Relaxed structures from a DFT study of these cases:
- the reaction O-H* + MoO2Cl2 → O-MoO2Cl* + HCl at a full inhibitor layer of aniline (bound by aniline + OH* → C6H6N* + H2O; 2.3 per nm²), less one molecule per cell, on hydroxylated monoclinic ZrO2(-111), with 4.5 bridging OH per nm²
- MoO2Cl2 adsorbed on a full inhibitor layer of aniline (bound by aniline + OH* → C6H6N* + H2O; 2.3 per nm²), less one molecule per cell, on hydroxylated monoclinic ZrO2(-111), with 4.5 bridging OH per nm²
- the reaction O-H* + MoO2Cl2 → O-MoO2Cl* + HCl at a full inhibitor layer of aniline (bound by aniline + OH* → C6H6N* + H2O; 2.3 per nm²) on hydroxylated monoclinic ZrO2(-111), with 4.5 bridging OH per nm²
- the reaction [C6H5N]H* + MoO2Cl2 → [C6H5N]MoO2Cl* + HCl at a full inhibitor layer of aniline (bound by aniline + OH* → C6H6N* + H2O; 2.3 per nm²), less one molecule per cell, on hydroxylated monoclinic ZrO2(-111), with 4.5 bridging OH per nm²
- MoO2Cl2 adsorbed on a full inhibitor layer of aniline (bound by aniline + OH* → C6H6N* + H2O; 2.3 per nm²) on hydroxylated monoclinic ZrO2(-111), with 4.5 bridging OH per nm²

They can include metastable forms and reference structures, such as a clean host or a free molecule. Learned potentials proposed many of the starting structures, and made any amorphous part.

A slab (C12Cl2H22MoN2O78Zr36), relaxed in r2SCAN+rVV10 with the first 45 atoms held:
153
Lattice="11.9703 0 0 -4.9808 11.1149 0 0 0 27.5" pbc="T T F"
H 0.136 2.003 6.001
H 6.455 5.707 6.001
H 0.808 9.414 6
H 7.439 2.711 6.131
H 1.79 6.416 6.131
H -3.862 10.115 6.135
O -0.314 2.757 6.399
O 6.005 6.461 6.4
O 0.357 10.167 6.4
O 7.946 3.331 6.665
O 2.297 7.037 6.664
O -3.355 10.739 6.665
O 10.665 0.424 7.316
O 5.014 4.129 7.315
O -0.636 7.834 7.316
O 4.149 0.677 7.63
O 8.146 0.699 7.563
Zr 9.684 2.355 7.648
O -1.501 4.382 7.631
O 2.496 4.404 7.561
Zr 4.033 6.059 7.648
O -3.155 8.109 7.562
O 4.819 8.087 7.63
Zr -1.617 9.764 7.647
Zr 3.741 2.632 8.046
Zr -1.91 6.337 8.046
Zr 4.411 10.042 8.046
Zr 6.226 0.108 8.101
Zr 0.575 3.813 8.1
Zr 6.894 7.518 8.101
O 1.751 2.014 8.175
O 8.07 5.719 8.178
O 2.42 9.424 8.178
Zr 0.501 0.4 8.405
Zr 6.821 4.106 8.405
Zr 1.17 7.811 8.405
O 5.89 2.14 8.743
O 0.24 5.845 8.743
O 6.559 9.55 8.743
O -0.659 2.231 9.026
O 5.661 5.936 9.027
O 0.01 9.641 9.027
O 8.57 3.07 9.241
O 2.919 6.775 9.241
O -2.731 10.48 9.241
O 3.807 3.032 9.98
O -1.859 6.715 9.983
O 4.468 10.425 10.001
O 6.694 0.188 10.329
O 1.017 3.891 10.3
O 7.354 7.599 10.316
O 0.24 0.315 10.546
O 6.571 4.015 10.54
O 0.918 7.739 10.544
Zr 5.554 2.031 10.854
Zr -0.095 5.743 10.851
Zr 6.214 9.444 10.875
O 4.245 0.475 11.006
O 4.909 7.874 11.015
O -1.403 4.163 11.065
Zr 6.055 6.032 11.124
Zr -0.27 2.332 11.156
Zr 0.399 9.753 11.169
Zr -2.68 10.969 11.241
Zr 8.628 3.534 11.273
Zr 2.963 7.257 11.272
O 9.743 1.72 11.431
O 4.111 5.445 11.432
O -1.559 9.147 11.399
Zr 8.45 0.137 11.619
Zr 2.779 3.884 11.564
Zr -2.865 7.575 11.582
O 1.793 1.897 11.849
O 8.12 5.549 11.887
O 2.463 9.279 11.923
O 1.651 5.692 12.046
O 7.296 1.986 12.109
O -3.991 9.405 12.102
O 4.542 2.927 12.443
O -1.123 6.624 12.434
O 5.216 10.284 12.498
O 6.15 6.596 13.121
O -0.246 2.734 13.202
O 0.455 10.261 13.173
O 3.314 7.314 13.447
O -2.328 11.087 13.367
O 8.972 3.609 13.508
O 2.483 3.786 13.677
O -3.218 7.452 13.691
O 8.173 0.088 13.752
Zr 1.555 1.758 13.989
Zr 7.875 5.488 14.02
Zr 2.164 9.181 14.06
O 0.231 0.183 14.249
O 0.914 7.585 14.212
Zr 7.624 2.084 14.304
O 6.534 3.934 14.252
Zr -3.546 9.512 14.299
Zr 4.538 3.322 14.402
Zr 2.086 5.783 14.372
Zr -1.087 7.01 14.4
Zr 5.271 10.65 14.524
O 0.106 5.173 14.579
Zr 5.082 7.278 14.641
O 5.734 1.509 14.663
O -1.492 8.974 14.693
Zr -1.194 3.648 14.767
O 6.484 8.911 14.756
Zr -0.696 10.973 14.753
O 4.157 5.342 14.974
O 3.311 1.776 15.11
O -2.352 5.448 15.136
O 3.978 9.085 15.121
O 9.598 1.674 15.221
O 0.543 2.601 15.622
O 6.725 6.339 15.692
O 0.998 10.014 15.672
O -2.678 10.549 15.998
H 6.478 5.655 16.333
H 1.814 0.143 16.432
H 0.828 2.838 16.507
H 8.426 3.574 16.547
N 2.139 6.304 16.458
H 1.49 10.282 16.464
N 7.785 2.781 16.55
H -0.516 6.145 16.709
O 10.466 0.023 16.775
H 3.052 6.188 16.884
O 7.836 0.201 17.135
H 5.528 1.41 17.076
Mo 9.217 1.179 17.2
C -0.076 7.031 17.162
C 1.33 7.121 17.228
C 6.709 3.174 17.37
Cl -1.421 3.521 17.443
C 5.549 2.399 17.508
H -1.967 7.827 17.785
C -0.888 7.925 17.853
C 6.762 4.41 18.039
H 7.683 4.985 18.007
C 1.872 8.096 18.084
C 4.454 2.888 18.211
H 2.953 8.181 18.165
H 3.565 2.273 18.291
C -0.332 8.921 18.644
C 5.661 4.891 18.737
C 4.49 4.143 18.809
C 1.056 8.976 18.776
H 5.726 5.853 19.232
H -0.965 9.619 19.176
H 3.629 4.521 19.346
H 1.51 9.728 19.412
Cl 9.318 1.393 19.475

A slab (C12Cl2H22MoN2O78Zr36), relaxed in r2SCAN+rVV10 with the first 45 atoms held:
153
Lattice="11.9703 0 0 -4.9808 11.1149 0 0 0 27.5" pbc="T T F"
H 0.136 2.003 6.001
H 6.455 5.707 6.001
H 0.808 9.414 6
H 7.439 2.711 6.131
H 1.79 6.416 6.131
H -3.862 10.115 6.135
O -0.314 2.757 6.399
O 6.005 6.461 6.4
O 0.357 10.167 6.4
O 7.946 3.331 6.665
O 2.297 7.037 6.664
O -3.355 10.739 6.665
O 10.665 0.424 7.316
O 5.014 4.129 7.315
O -0.636 7.834 7.316
O 4.149 0.677 7.63
O 8.146 0.699 7.563
Zr 9.684 2.355 7.648
O -1.501 4.382 7.631
O 2.496 4.404 7.561
Zr 4.033 6.059 7.648
O -3.155 8.109 7.562
O 4.819 8.087 7.63
Zr -1.617 9.764 7.647
Zr 3.741 2.632 8.046
Zr -1.91 6.337 8.046
Zr 4.411 10.042 8.046
Zr 6.226 0.108 8.101
Zr 0.575 3.813 8.1
Zr 6.894 7.518 8.101
O 1.751 2.014 8.175
O 8.07 5.719 8.178
O 2.42 9.424 8.178
Zr 0.501 0.4 8.405
Zr 6.821 4.106 8.405
Zr 1.17 7.811 8.405
O 5.89 2.14 8.743
O 0.24 5.845 8.743
O 6.559 9.55 8.743
O -0.659 2.231 9.026
O 5.661 5.936 9.027
O 0.01 9.641 9.027
O 8.57 3.07 9.241
O 2.919 6.775 9.241
O -2.731 10.48 9.241
O 3.789 3.02 9.989
O -1.846 6.723 9.988
O 4.464 10.422 9.989
O 6.676 0.177 10.308
O 1.033 3.884 10.31
O 7.347 7.602 10.316
O 0.255 0.317 10.539
O 6.562 4.026 10.539
O 0.918 7.724 10.544
Zr 5.545 2.042 10.869
Zr -0.092 5.734 10.868
Zr 6.209 9.451 10.87
O 4.247 0.466 11.049
O -1.401 4.174 11.045
Zr -0.259 2.328 11.127
O 4.915 7.881 11.068
Zr 0.413 9.736 11.132
Zr 6.054 6.038 11.153
Zr 8.616 3.541 11.253
Zr 2.966 7.243 11.275
Zr -2.673 10.957 11.26
O 9.753 1.743 11.407
O 4.097 5.442 11.419
O -1.552 9.143 11.418
Zr 8.439 0.169 11.589
Zr 2.79 3.864 11.604
Zr -2.859 7.564 11.574
O 1.804 1.858 11.903
O 8.125 5.571 11.869
O 2.472 9.274 11.896
O 7.306 1.985 12.05
O 1.654 5.683 12.082
O -3.998 9.397 12.096
O 4.53 2.941 12.462
O -1.109 6.63 12.469
O 5.239 10.398 12.454
O -0.182 2.809 13.138
O 0.453 10.198 13.148
O 6.115 6.487 13.175
O 8.956 3.632 13.445
O 3.293 7.336 13.479
O -2.371 11.023 13.452
O 8.113 0.061 13.703
O 2.468 3.752 13.746
O -3.169 7.463 13.692
Zr 1.541 1.761 14.05
Zr 7.865 5.444 14.009
Zr 2.196 9.167 14.041
O 6.554 3.881 14.235
O 0.87 7.609 14.271
Zr -3.623 9.45 14.292
O 0.273 0.181 14.426
Zr 7.696 2.068 14.353
Zr 2.067 5.777 14.385
Zr -1.102 7.02 14.45
O 5.713 1.467 14.505
Zr 4.546 3.297 14.471
O 6.384 8.889 14.487
Zr 5.196 10.737 14.46
Zr -1.248 3.582 14.631
O 0.099 5.179 14.6
Zr 5.073 7.292 14.719
Zr -0.577 10.995 14.658
O 9.759 1.661 14.944
O 4.127 5.343 14.96
O 3.286 1.673 15.144
O -2.345 5.424 15.147
O -1.642 9.081 15.051
O 3.957 9.149 15.118
O 6.8 6.275 15.644
O 0.354 2.621 15.732
O 1.072 10.06 15.684
H 0.047 1.869 16.256
N 7.568 2.271 16.503
N 2.16 6.379 16.474
H 7.171 6.48 16.503
H 1.022 9.54 16.5
H 5.862 4.312 16.561
O -3.959 9.28 16.564
H -0.437 5.905 16.714
O 5.838 10.734 16.706
H 8.212 1.613 16.934
H 3.094 6.424 16.866
C 5.496 3.412 17.048
O 5.509 7.976 17.082
H -3.142 9.112 17.055
C 6.374 2.311 17.187
C -0.108 6.8 17.23
C 1.277 7.077 17.261
H 3.595 4.28 17.543
C 4.243 3.419 17.668
Mo 6.29 9.378 17.668
C 5.94 1.247 18.002
H -2.054 7.232 18.012
C -1.005 7.514 18.019
H 6.597 0.393 18.131
C 1.707 8.1 18.135
H 2.768 8.328 18.191
C 3.823 2.343 18.435
C 4.693 1.267 18.607
H 2.846 2.346 18.901
C -0.567 8.535 18.852
C 0.802 8.805 18.913
H 4.391 0.425 19.22
Cl 7.881 9.001 19.359
Cl 4.865 9.913 19.395
H -1.266 9.077 19.473
H 1.171 9.572 19.585

A slab (C12ClH21MoN2O78Zr36), relaxed in r2SCAN+rVV10 with the first 45 atoms held:
151
Lattice="11.9703 0 0 -4.9808 11.1149 0 0 0 27.5" pbc="T T F"
H 0.136 2.003 6.001
H 6.455 5.707 6.001
H 0.808 9.414 6
H 7.439 2.711 6.131
H 1.79 6.416 6.131
H -3.862 10.115 6.135
O -0.314 2.757 6.399
O 6.005 6.461 6.4
O 0.357 10.167 6.4
O 7.946 3.331 6.665
O 2.297 7.037 6.664
O -3.355 10.739 6.665
O 10.665 0.424 7.316
O 5.014 4.129 7.315
O -0.636 7.834 7.316
O 4.149 0.677 7.63
O 8.146 0.699 7.563
Zr 9.684 2.355 7.648
O -1.501 4.382 7.631
O 2.496 4.404 7.561
Zr 4.033 6.059 7.648
O -3.155 8.109 7.562
O 4.819 8.087 7.63
Zr -1.617 9.764 7.647
Zr 3.741 2.632 8.046
Zr -1.91 6.337 8.046
Zr 4.411 10.042 8.046
Zr 6.226 0.108 8.101
Zr 0.575 3.813 8.1
Zr 6.894 7.518 8.101
O 1.751 2.014 8.175
O 8.07 5.719 8.178
O 2.42 9.424 8.178
Zr 0.501 0.4 8.405
Zr 6.821 4.106 8.405
Zr 1.17 7.811 8.405
O 5.89 2.14 8.743
O 0.24 5.845 8.743
O 6.559 9.55 8.743
O -0.659 2.231 9.026
O 5.661 5.936 9.027
O 0.01 9.641 9.027
O 8.57 3.07 9.241
O 2.919 6.775 9.241
O -2.731 10.48 9.241
O 3.805 3.04 9.982
O -1.845 6.715 9.985
O 4.465 10.421 10.003
O 6.689 0.177 10.321
O 1.026 3.897 10.307
O 7.348 7.608 10.308
O 0.247 0.311 10.546
O 6.564 4.022 10.541
O 0.915 7.727 10.539
Zr 5.555 2.043 10.867
Zr -0.091 5.731 10.869
Zr 6.193 9.454 10.867
O 4.253 0.47 11.015
O -1.409 4.175 11.05
O 4.905 7.88 11.03
Zr 6.058 6.039 11.131
Zr 0.413 9.734 11.132
Zr -0.269 2.337 11.156
Zr -2.664 10.977 11.234
Zr 8.619 3.539 11.275
Zr 2.961 7.25 11.275
O 9.745 1.728 11.419
O 4.114 5.45 11.448
O -1.56 9.149 11.414
Zr 8.442 0.153 11.625
Zr 2.788 3.876 11.586
Zr -2.851 7.548 11.559
O 1.816 1.882 11.842
O 8.107 5.573 11.876
O 2.462 9.265 11.904
O 7.306 1.982 12.073
O 1.654 5.693 12.071
O -3.997 9.391 12.088
O 4.521 2.921 12.457
O -1.103 6.644 12.464
O 5.231 10.322 12.518
O 6.155 6.621 13.136
O 0.442 10.191 13.148
O -0.188 2.795 13.15
O -2.331 11.073 13.398
O 8.935 3.673 13.475
O 3.277 7.345 13.477
O 8.074 0.017 13.728
O 2.486 3.77 13.722
O -3.173 7.457 13.669
Zr 1.541 1.775 13.985
Zr 7.852 5.472 14.039
Zr 2.207 9.173 14.062
O 6.509 3.922 14.208
Zr -3.625 9.463 14.167
O 0.285 0.165 14.3
Zr 7.683 2.07 14.342
O 0.86 7.621 14.301
Zr 4.544 3.327 14.448
Zr 2.039 5.782 14.393
O 5.699 1.48 14.533
Zr -1.118 7.02 14.457
Zr 5.228 10.736 14.532
O 0.068 5.194 14.576
Zr -0.596 10.992 14.641
Zr 5.083 7.284 14.664
O 9.732 1.625 14.762
Zr -1.271 3.594 14.752
O 6.492 8.916 14.787
O 4.128 5.373 14.949
O -1.74 9.134 15.048
O 3.269 1.692 15.201
O -2.367 5.469 15.152
O 3.993 9.109 15.162
O 0.489 2.552 15.613
O 6.729 6.339 15.687
O 1.036 10.068 15.689
N 7.715 2.597 16.433
H 6.664 5.772 16.472
N 2.087 6.269 16.5
H 0.994 9.553 16.509
H 5.106 2.156 16.681
O 10.962 0.358 16.765
H 2.261 1.633 16.839
H 8.656 2.683 16.81
H -0.535 5.876 16.752
O -1.402 3.167 16.897
H 3.015 6.26 16.911
C 5.44 3.077 17.143
C 6.833 3.324 17.19
C -0.181 6.799 17.197
C 1.214 7.028 17.248
Mo -0.243 1.823 17.25
O 1.58 1.339 17.474
H 3.475 3.624 17.812
H -2.138 7.404 17.816
C 4.534 3.861 17.855
C -1.076 7.622 17.875
C 7.264 4.369 18.041
H 8.329 4.562 18.127
C 1.656 8.087 18.068
H 2.721 8.283 18.144
C 4.974 4.921 18.636
C -0.624 8.695 18.632
C 6.35 5.143 18.742
C 0.751 8.898 18.744
H -1.32 9.343 19.15
H 4.272 5.526 19.196
H 6.717 5.941 19.379
H 1.128 9.712 19.353
Cl -0.476 1.994 19.528

A slab (C12ClH21MoN2O78Zr36), relaxed in r2SCAN+rVV10 with the first 45 atoms held:
151
Lattice="11.9703 0 0 -4.9808 11.1149 0 0 0 27.5" pbc="T T F"
H 0.136 2.003 6.001
H 6.455 5.707 6.001
H 0.808 9.414 6
H 7.439 2.711 6.131
H 1.79 6.416 6.131
H -3.862 10.115 6.135
O -0.314 2.757 6.399
O 6.005 6.461 6.4
O 0.357 10.167 6.4
O 7.946 3.331 6.665
O 2.297 7.037 6.664
O -3.355 10.739 6.665
O 10.665 0.424 7.316
O 5.014 4.129 7.315
O -0.636 7.834 7.316
O 4.149 0.677 7.63
O 8.146 0.699 7.563
Zr 9.684 2.355 7.648
O -1.501 4.382 7.631
O 2.496 4.404 7.561
Zr 4.033 6.059 7.648
O -3.155 8.109 7.562
O 4.819 8.087 7.63
Zr -1.617 9.764 7.647
Zr 3.741 2.632 8.046
Zr -1.91 6.337 8.046
Zr 4.411 10.042 8.046
Zr 6.226 0.108 8.101
Zr 0.575 3.813 8.1
Zr 6.894 7.518 8.101
O 1.751 2.014 8.175
O 8.07 5.719 8.178
O 2.42 9.424 8.178
Zr 0.501 0.4 8.405
Zr 6.821 4.106 8.405
Zr 1.17 7.811 8.405
O 5.89 2.14 8.743
O 0.24 5.845 8.743
O 6.559 9.55 8.743
O -0.659 2.231 9.026
O 5.661 5.936 9.027
O 0.01 9.641 9.027
O 8.57 3.07 9.241
O 2.919 6.775 9.241
O -2.731 10.48 9.241
O 3.804 3.025 9.983
O -1.865 6.706 9.986
O 4.466 10.418 10
O 6.69 0.185 10.325
O 1.017 3.89 10.302
O 7.353 7.597 10.317
O 0.241 0.314 10.546
O 6.572 4.015 10.539
O 0.916 7.736 10.541
Zr 5.553 2.033 10.857
Zr -0.097 5.74 10.85
Zr 6.218 9.442 10.87
O 4.248 0.476 11.025
O 4.914 7.875 11.033
O -1.402 4.163 11.085
Zr 6.057 6.028 11.123
Zr -0.266 2.33 11.16
Zr 0.396 9.749 11.168
Zr -2.682 10.968 11.244
Zr 8.626 3.527 11.276
Zr 2.962 7.253 11.271
O 9.74 1.716 11.423
O 4.107 5.447 11.418
O -1.565 9.148 11.394
Zr 8.44 0.139 11.607
Zr 2.781 3.883 11.569
Zr -2.867 7.575 11.589
O 1.804 1.892 11.855
O 8.12 5.541 11.898
O 2.46 9.272 11.919
O 7.295 1.982 12.11
O 1.649 5.692 12.05
O -3.998 9.407 12.106
O 4.565 2.966 12.443
O -1.106 6.65 12.431
O 5.216 10.296 12.493
O 6.14 6.548 13.129
O -0.236 2.706 13.192
O 0.446 10.224 13.177
O -2.341 11.076 13.376
O 8.944 3.592 13.517
O 3.296 7.306 13.45
O 8.143 0.057 13.734
O 2.483 3.78 13.68
O -3.224 7.454 13.688
Zr 1.533 1.759 14.001
Zr 7.866 5.472 14.037
Zr 2.16 9.176 14.057
O 0.228 0.18 14.303
Zr 7.645 2.035 14.332
O 0.927 7.582 14.314
Zr -3.55 9.507 14.315
Zr 4.549 3.305 14.412
O 6.566 3.895 14.396
Zr 2.084 5.763 14.374
Zr -1.087 7.002 14.398
O 0.103 5.162 14.541
Zr 5.244 10.65 14.493
O 5.711 1.475 14.571
Zr 5.084 7.27 14.64
O 6.479 8.899 14.743
O -1.492 8.963 14.723
Zr -0.706 10.971 14.743
Zr -1.22 3.647 14.752
O 4.151 5.346 14.981
O 9.698 1.587 15.113
O 3.303 1.781 15.11
O -2.351 5.466 15.106
O 3.971 9.068 15.111
O 0.544 2.623 15.666
O 6.723 6.349 15.707
O 1.04 10.09 15.709
O -2.663 10.553 16.013
H 6.489 5.642 16.326
H 1.835 0.161 16.432
H 0.967 3.116 16.375
N 2.066 6.122 16.516
H 1.01 9.559 16.519
N 7.653 2.304 16.626
H -0.589 5.917 16.758
O 10.336 3.481 16.875
H 3.002 6.099 16.907
H 5.197 1.405 17.053
Mo 9.401 1.998 17.212
C -0.166 6.815 17.195
C 1.24 6.947 17.25
C 6.646 2.952 17.336
Cl 5.427 10.91 17.277
C 5.359 2.402 17.434
H -2.078 7.585 17.774
C -1.003 7.719 17.842
C 6.885 4.199 17.939
H 7.885 4.62 17.895
H 3.349 2.655 18.121
C 4.335 3.103 18.062
C 1.751 7.987 18.053
H 2.828 8.113 18.127
C 4.572 4.351 18.626
C 5.857 4.883 18.577
C -0.48 8.769 18.585
C 0.905 8.873 18.709
O 9.195 2.002 18.886
H 6.067 5.843 19.036
H 3.772 4.89 19.118
H -1.134 9.476 19.079
H 1.338 9.668 19.306
